Relaxed structures from a DFT study of these cases:
- an O vacancy with added 2 H near the interface of monoclinic HfO2(001) on amorphous SiO2
- an O vacancy near the interface of monoclinic HfO2(001) on amorphous SiO2

They can include metastable forms and reference structures, such as a clean host or a free molecule. Learned potentials proposed many of the starting structures, and made any amorphous part.

A periodic cell (H2Hf50O177Si39), relaxed in r2SCAN:
268
Lattice="11.4649 0 0 0.1224 11.5557 0 0 0 26.6217" pbc="T T T"
O 0.526 4.082 0.045
O 10.493 1.83 0.094
O 2.867 8.648 0.069
O 7.93 8.839 0.102
O 3.45 11.327 0.079
O 1.162 6.733 0.19
O 6.146 4.172 0.297
O 2.773 2.303 0.499
O 9.642 5.298 0.524
O 0.578 9.315 0.5
O 7.448 0.257 0.611
O 5.446 7.028 0.74
Hf 5.674 11.409 0.69
Hf 3.537 6.79 0.943
Hf 9.986 9.024 0.97
Hf 0.776 2.241 1.219
Hf 7.754 4.497 1.238
Hf 9.115 0.796 1.399
Hf 4.725 3.2 1.389
Hf 2.403 10.105 1.536
Hf 0.127 5.589 1.579
O 3.611 4.908 1.743
Hf 6.815 7.991 1.673
O 1.189 0.322 1.763
O 8.306 2.694 1.801
O 5.858 9.738 1.887
O 10.622 7.359 1.988
O 5.471 1.452 2.362
O 10.124 10.698 2.387
O 0.91 3.781 2.539
O 7.743 6.173 2.454
O 3.288 8.365 2.546
O 10.812 1.754 2.735
O 8.608 8.679 2.714
O 6.293 4.027 2.82
O 1.679 6.284 2.801
O 3.855 10.977 2.769
O 3.541 2.863 3.227
O 10.325 5.126 3.228
O 8.133 0.568 3.277
O 1.243 9.747 3.253
O 5.88 7.586 3.487
Hf 0.215 0.013 3.648
Hf 7.135 2.303 3.694
Hf 2.617 4.631 3.691
Hf 9.489 6.982 3.705
Hf 4.834 9.362 3.744
Hf 3.97 1.064 4.033
Hf 1.774 7.944 4.114
Hf 8.66 10.313 4.092
Hf 10.855 3.364 4.156
Hf 6.316 5.696 4.175
O 1.933 0.797 4.404
O 8.851 3.044 4.504
O 4.321 5.39 4.474
O 11.224 7.579 4.542
O 6.65 10.037 4.458
O 5.862 1.328 5.039
O 10.544 10.565 5.037
O 1.313 3.647 5.098
O 8.221 5.939 5.109
O 3.64 8.265 5.139
O 11.147 1.48 5.336
O 4.373 10.742 5.344
O 6.597 3.796 5.387
O 2.059 6.089 5.393
O 8.945 8.401 5.362
O 3.589 2.058 5.91
O 1.357 9.001 5.892
O 8.276 11.321 5.92
O 10.499 4.385 5.959
O 5.955 6.609 6.05
Hf 1.588 1.755 6.293
Hf 8.478 4.069 6.347
Hf 10.851 8.642 6.32
Hf 6.276 10.977 6.3
Hf 3.92 6.349 6.381
Hf 9.905 0.432 6.705
Hf 5.298 2.784 6.738
Hf 3.1 9.668 6.73
Hf 0.794 5.061 6.781
Hf 7.693 7.364 6.785
O 2.147 11.474 7.043
O 8.977 2.25 7.14
O 6.727 9.151 7.111
O 4.372 4.551 7.159
O 11.313 6.864 7.193
O 10.872 10.293 7.638
O 6.199 1.056 7.677
O 1.63 3.351 7.724
O 4.006 7.97 7.736
O 8.584 5.665 7.759
O 4.775 10.532 7.939
O 0.086 1.286 7.954
O 7.007 3.619 7.988
O 2.427 5.927 8.012
O 9.353 8.217 8.014
O 8.797 0.081 8.518
O 1.981 9.33 8.463
O 4.279 2.454 8.579
O 11.144 4.731 8.618
O 6.684 7.068 8.687
Hf 7.892 1.886 8.889
Hf 1.091 11.121 8.872
Hf 10.253 6.538 9.005
Hf 5.639 8.817 8.954
Hf 3.315 4.232 9.083
Hf 4.698 0.614 9.294
Hf 9.375 9.847 9.333
Hf 0.157 2.905 9.37
Hf 7.062 5.228 9.421
Hf 2.494 7.567 9.408
O 2.721 0.238 9.686
O 5.099 4.989 9.812
O 7.398 9.498 9.784
O 9.626 2.421 9.872
O 0.455 7.241 9.879
O 11.232 10.139 10.203
O 6.612 0.808 10.285
O 1.989 3.119 10.319
O 4.368 7.851 10.351
O 7.335 3.275 10.534
O 8.969 5.478 10.452
O 5.158 10.28 10.529
O 0.47 0.974 10.55
O 2.608 5.839 10.597
O 9.626 7.96 10.724
O 4.349 1.625 11.109
O 2.08 8.922 11.071
O 11.242 3.85 11.249
O 8.961 10.933 11.158
Hf 7.034 10.551 11.532
Hf 2.332 1.167 11.551
Hf 9.241 3.589 11.577
Hf 4.563 5.696 11.645
Hf 0.161 8.321 11.702
Hf 6.146 2.227 11.827
Hf 10.757 11.547 11.823
Hf 3.839 9.408 11.87
Hf 1.703 4.535 11.971
Hf 8.586 6.858 12.094
O 7.495 8.652 12.438
O 3.117 11.135 12.408
O 5.079 3.799 12.706
O 11.001 9.866 12.74
O 9.665 1.655 12.808
O 1.408 7.141 12.764
O 7.23 0.682 12.885
O 2.562 2.785 12.896
O 0.715 0.625 13.138
O 7.662 3.086 13.078
O 9.343 4.992 13.055
O 4.001 7.768 13.078
O 5.575 10.405 13.123
O 10.411 7.095 13.182
H 6.93 8.563 13.218
O 3.183 5.433 13.319
Si 3.999 2.963 13.616
O 0.521 4.816 13.599
O 4.798 1.486 13.675
Si 8.276 1.706 13.661
Si 2.711 6.954 13.67
Si 10.642 5.586 13.888
O 1.622 9.805 14.318
Si 5.206 11.498 14.269
O 7.969 6.827 14.452
Si 0.88 11.279 14.468
H 7.445 6.024 14.578
O 3.805 3.412 15.117
O 4.012 10.886 15.138
O 10.846 11.031 15.115
O 2.383 7.417 15.208
O 8.225 1.665 15.286
O 6.201 0.177 15.413
O 9.034 9.012 15.4
O 10.37 5.37 15.49
Si 1.645 8.801 15.608
O 1.62 0.447 15.662
Si 8.288 7.662 15.87
O 11.552 8.626 16.008
Si 10.374 9.744 15.98
Si 6.904 1.364 16.237
Si 2.953 11.132 16.318
O 6.005 2.725 16.392
Si 4.611 3.574 16.489
O 6.831 7.878 16.473
O 4.808 5.171 16.697
O 2.414 9.655 16.772
Si 10.321 5.792 17.048
O 9.104 6.877 17.024
O 3.49 0.389 17.541
O 0.242 6.472 17.508
O 10.042 10.223 17.47
O 3.605 3.041 17.623
O 4.606 7.712 17.643
O 7.207 0.807 17.727
Si 6.095 8.346 17.83
Si 4.254 6.137 17.888
O 6.339 9.928 17.88
O 2.688 5.965 18.146
O 10.043 4.646 18.198
Si 3.114 1.721 18.396
O 1.527 1.72 18.662
Si 7.035 11.112 18.745
Si 1.248 6.316 18.759
Si 10.041 10.56 19.041
O 5.073 5.632 19.185
O 6.672 7.725 19.219
O 10.786 0.335 19.309
O 8.465 10.726 19.425
O 1.316 7.679 19.602
Si 10.73 4.342 19.677
O 0.686 5.126 19.699
Si 0.397 1.435 19.792
O 3.956 1.724 19.755
O 10.752 9.366 19.877
O 5.93 11.382 19.886
O 11.005 2.786 19.962
Si 6.175 6.424 20.051
O 7.43 5.466 20.319
O 1.832 10.085 20.435
Si 0.726 8.889 20.472
Si 4.811 0.773 20.729
O 9.823 4.841 20.924
O 1.172 0.958 21.153
O 5.451 6.8 21.456
O 5.843 1.688 21.554
Si 8.357 5.006 21.562
Si 2.187 11.204 21.572
O 3.793 11.514 21.579
O 5.234 4.18 21.966
O 0.529 8.456 22.025
O 7.763 3.586 22.139
Si 6.261 2.996 22.386
Si 5.032 5.682 22.554
O 8.315 6.182 22.699
O 1.683 10.588 23.003
O 3.539 5.814 23.09
Si 0.715 9.309 23.391
O 6.008 5.819 23.835
O 6.08 2.499 23.923
O 10.741 9.79 23.921
Si 7.395 6.6 23.993
O 7.106 8.163 24.248
O 10.13 0.687 24.313
O 1.698 4.676 24.349
O 11.23 2.977 24.407
O 8.259 10.414 24.487
O 3.542 1.435 24.581
Si 3.207 5.176 24.555
O 1.312 8.39 24.577
O 10.697 5.494 24.748
Si 9.792 10.756 24.788
Si 4.814 2.44 24.909
O 4.137 3.896 24.926
Si 0.322 4.353 25.058
Si 11.091 1.599 25.196
O 8.135 6.019 25.316
Si 7.259 9.413 25.293
O 1.129 1.057 25.644
O 3.44 6.232 25.694
O 5.927 10.197 25.716
Si 9.682 6.214 25.776
Si 2.759 1.096 25.967
O 10.132 7.726 25.991
Si 1.366 8.217 26.181
O 5.217 1.837 26.377
O 9.966 10.759 26.403

A periodic cell (H2Hf50O177Si39), relaxed in r2SCAN:
268
Lattice="11.4649 0 0 0.1224 11.5557 0 0 0 26.6217" pbc="T T T"
O 0.521 4.085 0.047
O 10.487 1.835 0.095
O 2.862 8.649 0.077
O 7.922 8.841 0.102
O 3.443 11.328 0.08
O 1.153 6.736 0.188
O 6.142 4.171 0.298
O 2.769 2.303 0.506
O 9.637 5.303 0.525
O 0.573 9.319 0.504
O 7.442 0.255 0.619
Hf 5.667 11.41 0.69
O 5.435 7.018 0.762
Hf 3.522 6.787 0.953
Hf 9.98 9.028 0.97
Hf 0.771 2.243 1.218
Hf 7.749 4.5 1.238
Hf 9.111 0.799 1.399
Hf 4.722 3.201 1.391
Hf 2.4 10.109 1.539
Hf 0.123 5.592 1.578
O 3.598 4.899 1.739
Hf 6.809 7.993 1.673
O 1.183 0.325 1.764
O 8.301 2.697 1.799
O 5.846 9.735 1.883
O 10.617 7.361 1.986
O 5.47 1.455 2.366
O 10.121 10.702 2.39
O 0.909 3.783 2.542
O 7.742 6.174 2.458
O 3.286 8.371 2.552
O 10.807 1.76 2.735
O 8.604 8.684 2.711
O 6.289 4.031 2.82
O 1.683 6.293 2.789
O 3.853 10.984 2.77
O 3.548 2.868 3.243
O 10.328 5.131 3.233
O 8.137 0.575 3.282
O 1.243 9.754 3.259
O 5.89 7.596 3.499
Hf 0.21 0.018 3.649
Hf 7.129 2.304 3.691
Hf 2.613 4.633 3.688
Hf 9.486 6.986 3.702
Hf 4.831 9.365 3.745
Hf 3.968 1.064 4.039
Hf 1.77 7.949 4.114
Hf 8.658 10.315 4.091
Hf 10.857 3.365 4.156
Hf 6.315 5.7 4.175
O 1.931 0.808 4.403
O 6.646 10.054 4.449
O 8.848 3.054 4.496
O 4.317 5.407 4.458
O 11.22 7.588 4.536
O 5.86 1.33 5.04
O 10.543 10.564 5.038
O 1.315 3.645 5.104
O 8.222 5.942 5.116
O 3.639 8.264 5.142
O 11.142 1.482 5.333
O 4.369 10.742 5.345
O 6.592 3.795 5.388
O 2.049 6.088 5.38
O 8.937 8.404 5.354
O 3.592 2.04 5.938
O 1.359 8.992 5.902
O 8.274 11.312 5.925
O 10.499 4.38 5.963
O 5.953 6.595 6.056
Hf 1.582 1.753 6.295
Hf 8.481 4.061 6.335
Hf 10.845 8.646 6.317
Hf 6.272 10.986 6.295
Hf 3.907 6.354 6.363
Hf 9.902 0.433 6.706
Hf 5.296 2.794 6.743
Hf 3.101 9.667 6.736
Hf 0.794 5.065 6.784
Hf 7.692 7.368 6.779
O 2.132 11.466 7.029
O 8.963 2.245 7.126
O 4.336 4.545 7.134
O 6.715 9.141 7.088
O 11.314 6.866 7.183
O 10.878 10.293 7.638
O 6.196 1.062 7.67
O 1.64 3.348 7.737
O 4.018 7.957 7.742
O 8.606 5.667 7.771
O 4.779 10.538 7.941
O 0.08 1.295 7.951
O 7.025 3.64 7.989
O 2.417 5.938 8.003
O 9.354 8.219 7.998
O 8.818 0.097 8.52
O 2.004 9.342 8.476
O 4.346 2.502 8.633
O 11.162 4.736 8.625
O 6.677 7.042 8.688
Hf 7.882 1.876 8.898
Hf 5.666 8.85 8.95
Hf 1.093 11.13 8.872
Hf 10.282 6.559 9.014
Hf 3.255 4.206 9.066
H 5.125 6.13 9.246
Hf 4.717 0.614 9.315
Hf 9.39 9.85 9.336
Hf 0.12 2.901 9.383
Hf 7.242 5.205 9.417
Hf 2.507 7.575 9.416
O 5.085 5.232 9.648
O 2.719 0.275 9.661
O 7.41 9.529 9.729
O 9.587 2.457 9.878
O 0.493 7.233 9.863
O 11.261 10.131 10.203
O 6.621 0.844 10.274
O 1.954 3.127 10.32
O 4.422 7.812 10.338
O 9.025 5.462 10.446
O 0.455 0.976 10.55
O 7.282 3.34 10.544
O 5.18 10.264 10.534
O 2.637 5.83 10.597
O 9.667 7.955 10.68
O 4.339 1.593 11.128
O 2.118 8.875 11.082
O 8.976 10.93 11.149
O 11.229 3.835 11.271
Hf 2.322 1.157 11.554
Hf 9.227 3.61 11.624
Hf 7.083 10.402 11.623
Hf 4.574 5.704 11.699
Hf 0.167 8.299 11.691
Hf 6.144 2.169 11.835
Hf 10.76 11.528 11.831
Hf 3.883 9.392 11.885
Hf 1.688 4.53 11.974
Hf 8.52 6.995 12.14
O 7.54 8.648 12.36
O 3.068 11.092 12.361
O 5.103 3.806 12.702
O 1.405 7.062 12.727
O 11.015 9.84 12.733
O 9.67 1.631 12.817
O 7.239 0.621 12.903
O 2.573 2.784 12.887
O 3.992 7.679 13.027
O 0.717 0.623 13.149
O 7.652 3.031 13.074
O 9.325 4.948 13.124
O 10.418 7.068 13.136
O 5.508 10.415 13.124
O 3.183 5.382 13.325
Si 4.011 2.975 13.607
O 0.516 4.789 13.605
O 4.812 1.495 13.667
Si 8.279 1.656 13.665
Si 2.694 6.91 13.656
Si 10.64 5.577 13.884
O 1.619 9.802 14.314
Si 5.192 11.503 14.278
O 8.006 6.788 14.463
Si 0.864 11.271 14.475
H 7.778 5.857 14.591
O 3.814 3.406 15.114
O 3.971 10.934 15.135
O 10.82 11.017 15.09
O 2.366 7.403 15.18
O 8.222 1.638 15.293
O 6.181 0.17 15.428
O 9.011 9.016 15.412
O 10.406 5.413 15.501
Si 1.634 8.789 15.594
O 1.572 0.425 15.7
Si 8.262 7.659 15.862
O 11.538 8.617 15.984
Si 10.359 9.736 15.972
Si 6.9 1.351 16.245
Si 2.925 11.122 16.333
O 6.009 2.717 16.401
Si 4.611 3.561 16.492
O 6.808 7.878 16.466
O 4.799 5.156 16.712
O 2.412 9.627 16.762
O 9.076 6.878 17.027
Si 10.316 5.821 17.06
O 0.218 6.519 17.549
O 10.069 10.23 17.467
O 3.458 0.36 17.569
O 3.597 3.015 17.612
O 4.589 7.702 17.648
O 7.203 0.795 17.735
Si 6.078 8.339 17.825
Si 4.239 6.128 17.895
O 6.317 9.922 17.89
O 2.669 5.955 18.139
O 10.046 4.658 18.196
Si 3.103 1.709 18.404
O 1.517 1.726 18.676
Si 1.244 6.324 18.777
Si 7.029 11.098 18.75
Si 10.044 10.552 19.04
O 5.049 5.63 19.201
O 6.659 7.716 19.213
O 10.776 0.332 19.331
O 8.464 10.702 19.416
O 1.345 7.677 19.634
Si 10.723 4.347 19.677
O 0.681 5.128 19.709
Si 0.385 1.439 19.804
O 3.957 1.721 19.756
O 10.761 9.355 19.869
O 5.935 11.378 19.901
O 10.991 2.789 19.965
Si 6.162 6.422 20.052
O 7.415 5.463 20.322
O 1.829 10.096 20.445
Si 0.732 8.892 20.48
Si 4.811 0.773 20.733
O 9.814 4.847 20.923
O 1.164 0.968 21.165
O 5.447 6.804 21.463
O 5.839 1.693 21.559
Si 8.349 5.009 21.561
Si 2.183 11.215 21.581
O 3.789 11.522 21.588
O 5.226 4.183 21.975
O 0.525 8.466 22.033
O 7.758 3.59 22.145
Si 6.256 3 22.39
Si 5.027 5.686 22.559
O 8.308 6.186 22.699
O 1.679 10.599 23.013
O 3.536 5.821 23.098
Si 0.713 9.319 23.398
O 6.002 5.823 23.841
O 6.075 2.503 23.928
O 10.738 9.796 23.93
Si 7.389 6.604 23.993
O 7.101 8.167 24.248
O 10.124 0.694 24.316
O 11.224 2.983 24.408
O 1.696 4.679 24.355
O 8.254 10.42 24.49
O 3.536 1.441 24.584
Si 3.205 5.18 24.562
O 1.31 8.399 24.582
O 10.694 5.5 24.75
Si 9.786 10.763 24.791
Si 4.809 2.443 24.913
O 4.133 3.899 24.935
Si 0.318 4.358 25.06
Si 11.084 1.606 25.197
O 8.13 6.024 25.317
Si 7.253 9.417 25.292
O 1.123 1.066 25.65
O 3.436 6.236 25.702
O 5.921 10.201 25.716
Si 9.677 6.219 25.777
Si 2.754 1.099 25.97
O 10.125 7.731 25.992
Si 1.361 8.222 26.184
O 5.211 1.837 26.38
O 9.96 10.765 26.407

A periodic cell (H2Hf50O177Si39), relaxed in r2SCAN:
268
Lattice="11.4649 0 0 0.1224 11.5557 0 0 0 26.6217" pbc="T T T"
O 10.494 1.833 0.094
O 0.531 4.074 0.051
O 2.883 8.634 0.094
O 7.933 8.827 0.112
O 3.453 11.313 0.085
O 1.175 6.724 0.189
O 6.151 4.155 0.299
O 2.787 2.285 0.525
O 9.646 5.296 0.525
O 0.592 9.306 0.506
O 7.453 0.242 0.633
Hf 5.676 11.399 0.696
O 5.453 6.98 0.819
Hf 3.533 6.766 0.965
Hf 10.001 9.014 0.966
Hf 0.782 2.231 1.217
Hf 7.76 4.494 1.233
Hf 9.13 0.788 1.393
Hf 4.733 3.188 1.389
Hf 2.419 10.095 1.547
Hf 0.143 5.578 1.574
O 3.596 4.873 1.74
Hf 6.836 7.981 1.688
O 1.195 0.307 1.765
O 8.312 2.691 1.797
O 5.859 9.713 1.887
O 10.645 7.351 1.988
O 5.487 1.447 2.368
O 10.143 10.693 2.393
O 0.935 3.77 2.547
O 7.767 6.161 2.467
O 3.313 8.354 2.572
O 10.823 1.753 2.731
O 8.634 8.672 2.714
O 6.307 4.035 2.822
O 1.702 6.28 2.797
O 3.878 10.97 2.766
O 10.351 5.119 3.227
O 8.168 0.574 3.285
O 3.59 2.869 3.276
O 1.269 9.738 3.276
Hf 0.229 0.006 3.644
O 5.954 7.6 3.553
Hf 7.162 2.304 3.681
Hf 2.633 4.621 3.701
Hf 9.515 6.97 3.693
Hf 4.858 9.348 3.749
Hf 3.993 1.045 4.037
Hf 1.794 7.927 4.122
Hf 8.689 10.313 4.082
Hf 10.877 3.355 4.16
Hf 6.339 5.682 4.187
O 1.953 0.799 4.389
O 4.336 5.458 4.436
O 6.677 10.064 4.432
O 8.869 3.056 4.498
O 11.242 7.567 4.55
O 5.896 1.32 5.038
O 10.575 10.546 5.039
O 1.334 3.628 5.113
O 8.246 5.946 5.117
O 3.67 8.238 5.162
O 11.169 1.47 5.321
O 4.394 10.714 5.34
O 6.618 3.792 5.375
O 2.062 6.075 5.4
O 8.963 8.396 5.359
O 1.389 8.945 5.927
O 8.308 11.293 5.921
O 3.622 1.954 5.95
O 10.514 4.392 5.958
O 5.991 6.523 6.161
Hf 1.615 1.726 6.283
Hf 10.879 8.617 6.336
Hf 6.308 10.966 6.286
Hf 8.492 4.063 6.359
Hf 3.929 6.34 6.369
Hf 9.942 0.414 6.695
Hf 5.351 2.746 6.707
Hf 7.753 7.378 6.745
Hf 3.128 9.645 6.733
Hf 0.79 5.062 6.797
O 4.247 4.451 7
O 2.126 11.409 7.004
O 9.01 2.247 7.118
O 6.68 9.105 7.071
O 11.325 6.852 7.232
O 10.919 10.265 7.639
O 6.244 1.017 7.672
O 1.684 3.351 7.73
O 8.554 5.658 7.777
O 4.083 7.933 7.779
O 0.139 1.286 7.936
O 4.764 10.566 7.928
O 6.993 3.589 7.974
O 2.449 5.935 8.048
O 9.357 8.191 8.004
O 8.875 0.079 8.48
O 2.06 9.294 8.514
O 4.397 2.498 8.584
O 11.137 4.69 8.619
Hf 7.961 1.832 8.894
O 6.927 7.218 8.923
Hf 1.126 11.123 8.882
Hf 3.31 4.178 8.953
H 4.934 6.435 8.96
Hf 5.608 8.979 8.973
Hf 10.237 6.504 9.075
Hf 4.751 0.634 9.331
O 5.053 5.537 9.303
Hf 9.434 9.845 9.34
Hf 0.175 2.882 9.387
H 7.57 7.751 9.431
Hf 7.118 5.087 9.53
Hf 2.498 7.581 9.488
O 2.736 0.303 9.627
O 7.407 9.628 9.637
O 9.716 2.342 9.889
O 0.546 7.053 9.933
O 11.311 10.121 10.202
O 6.61 0.957 10.312
O 2.013 3.184 10.314
O 7.571 3.306 10.423
O 4.417 7.876 10.383
O 0.484 0.969 10.548
O 8.935 5.505 10.497
O 5.171 10.34 10.519
O 2.959 5.509 10.674
O 9.698 7.966 10.662
O 4.282 1.684 11.084
O 2.093 8.814 11.129
O 9.004 10.96 11.06
O 11.254 3.878 11.266
Hf 2.317 1.196 11.544
Hf 5.967 2.684 11.548
Hf 7.094 10.502 11.646
Hf 9.276 3.494 11.662
Hf 4.728 5.639 11.681
Hf 0.113 8.237 11.705
Hf 10.757 11.517 11.84
Hf 3.89 9.428 11.918
Hf 1.562 4.583 12.094
O 7.394 8.617 12.126
Hf 8.414 6.974 12.321
O 2.998 11.099 12.301
O 1.438 6.85 12.567
O 10.957 9.8 12.71
O 9.673 1.679 12.819
O 7.499 2.774 12.905
O 2.513 2.861 12.88
O 4.957 3.87 12.872
O 0.701 0.648 13.144
O 10.445 6.956 13.082
O 3.94 7.825 13.141
O 5.455 10.464 13.091
O 7.559 0.163 13.176
O 9.275 4.81 13.165
O 3.235 5.424 13.336
Si 2.681 6.921 13.62
O 4.666 1.464 13.672
Si 8.238 1.519 13.655
Si 3.913 2.926 13.718
O 0.433 4.716 13.677
Si 10.535 5.51 13.941
O 8.079 6.98 14.305
O 1.556 9.823 14.286
Si 5.143 11.511 14.288
Si 0.841 11.308 14.48
O 2.182 7.389 15.1
O 3.953 10.843 15.131
O 10.788 11.084 15.064
O 3.649 3.326 15.216
O 8.153 1.736 15.282
O 6.096 0.237 15.448
O 10.385 5.398 15.547
O 8.901 9.185 15.525
Si 1.53 8.799 15.56
O 1.587 0.436 15.684
Si 8.207 7.712 15.725
O 11.433 8.664 15.938
Si 10.297 9.833 15.992
Si 6.855 1.406 16.244
Si 2.908 11.086 16.323
O 5.932 2.748 16.431
O 6.741 7.865 16.368
Si 4.524 3.558 16.547
O 4.694 5.157 16.7
O 2.334 9.606 16.736
O 9.021 6.957 16.944
Si 10.233 5.899 17.073
O 10.19 10.385 17.492
O 3.441 0.339 17.551
O 0.135 6.611 17.572
O 4.554 7.717 17.619
O 7.165 0.812 17.726
O 3.546 3.015 17.701
Si 6.067 8.323 17.747
O 6.302 9.91 17.85
Si 4.179 6.154 17.877
O 2.604 6.009 18.108
O 9.989 4.735 18.223
Si 3.064 1.663 18.421
O 1.478 1.639 18.693
Si 7.001 11.089 18.713
Si 1.194 6.396 18.766
O 6.643 7.69 19.144
Si 10.032 10.598 19.072
O 4.988 5.645 19.185
O 8.435 10.687 19.378
O 10.7 0.379 19.502
O 1.349 7.742 19.629
Si 10.704 4.402 19.675
O 0.644 5.208 19.716
O 3.914 1.66 19.775
Si 0.367 1.466 19.863
O 10.735 9.378 19.886
O 5.918 11.348 19.889
O 11.025 2.853 19.961
Si 6.133 6.422 20.009
O 7.378 5.453 20.306
Si 0.715 8.936 20.484
O 1.794 10.157 20.464
Si 4.805 0.738 20.736
O 9.792 4.864 20.935
O 1.178 1.026 21.225
O 5.439 6.802 21.439
O 5.835 1.682 21.539
Si 8.319 5.015 21.544
Si 2.179 11.252 21.613
O 3.795 11.507 21.631
O 5.208 4.175 21.972
O 0.531 8.488 22.038
O 7.739 3.594 22.137
Si 6.242 2.99 22.371
Si 5.024 5.688 22.537
O 8.29 6.192 22.686
O 1.674 10.619 23.043
O 3.539 5.822 23.102
Si 0.725 9.325 23.407
O 5.994 5.824 23.829
O 6.069 2.488 23.913
Si 7.385 6.597 23.985
O 10.748 9.779 23.96
O 10.136 0.684 24.322
O 7.104 8.159 24.26
O 11.248 2.974 24.407
O 1.712 4.688 24.374
O 8.262 10.414 24.507
O 3.536 1.432 24.59
Si 3.226 5.179 24.565
O 1.333 8.397 24.586
O 10.702 5.487 24.752
Si 9.796 10.756 24.8
Si 4.814 2.432 24.908
O 4.139 3.888 24.948
Si 0.332 4.351 25.06
Si 11.098 1.6 25.197
O 8.134 6.013 25.309
Si 7.261 9.406 25.3
O 1.133 1.064 25.671
O 3.47 6.23 25.712
O 5.931 10.189 25.729
Si 9.68 6.206 25.771
Si 2.767 1.088 25.978
O 10.133 7.717 25.997
Si 1.385 8.212 26.185
O 5.221 1.821 26.377
O 9.969 10.762 26.42
